Relaxed structures from a DFT study of these cases:
- bulk wurtzite GaN; stress-free
- bulk hcp Hf; stress-free
- a shorted capacitor of wurtzite GaN (0001) between Hf(0001) electrodes; 8 cation planes thick, hcp Hf strained to fit the film, single domain

They can include metastable forms, forms that only their symmetry keeps from distorting, and reference structures, such as a clean host or a free molecule. Many lattices were held, and may come from another functional. Learned potentials proposed many of the starting structures, and made any amorphous part.

A periodic stack of film and electrode (8 Ga, 4 Hf and 8 N atoms), relaxed in r2SCAN+rVV10 with its third lattice vector free:
20
Lattice="3.1813 0 0 -1.5906 2.7551 0 1.683 -0.9889 30.0884" pbc="T T T"
Ga -1.573 2.737 0.002
N 3.195 -0.022 1.936
Ga 1.604 0.897 2.58
N 1.607 0.9 4.521
Ga 3.198 -0.018 5.175
N 3.205 -0.021 7.113
Ga 1.616 0.897 7.765
N 1.614 0.901 9.703
Ga 3.205 -0.017 10.357
N 3.203 -0.015 12.294
Ga 1.612 0.903 12.948
N 1.617 0.9 14.886
Ga 3.206 -0.018 15.57
Ga 3.259 -0.054 18.04
Hf 0.107 1.775 20.274
N 1.689 0.854 21.515
Hf 3.269 -0.065 22.817
Hf 0.107 1.771 25.398
N 1.687 0.849 26.705
Hf 3.269 -0.072 27.958
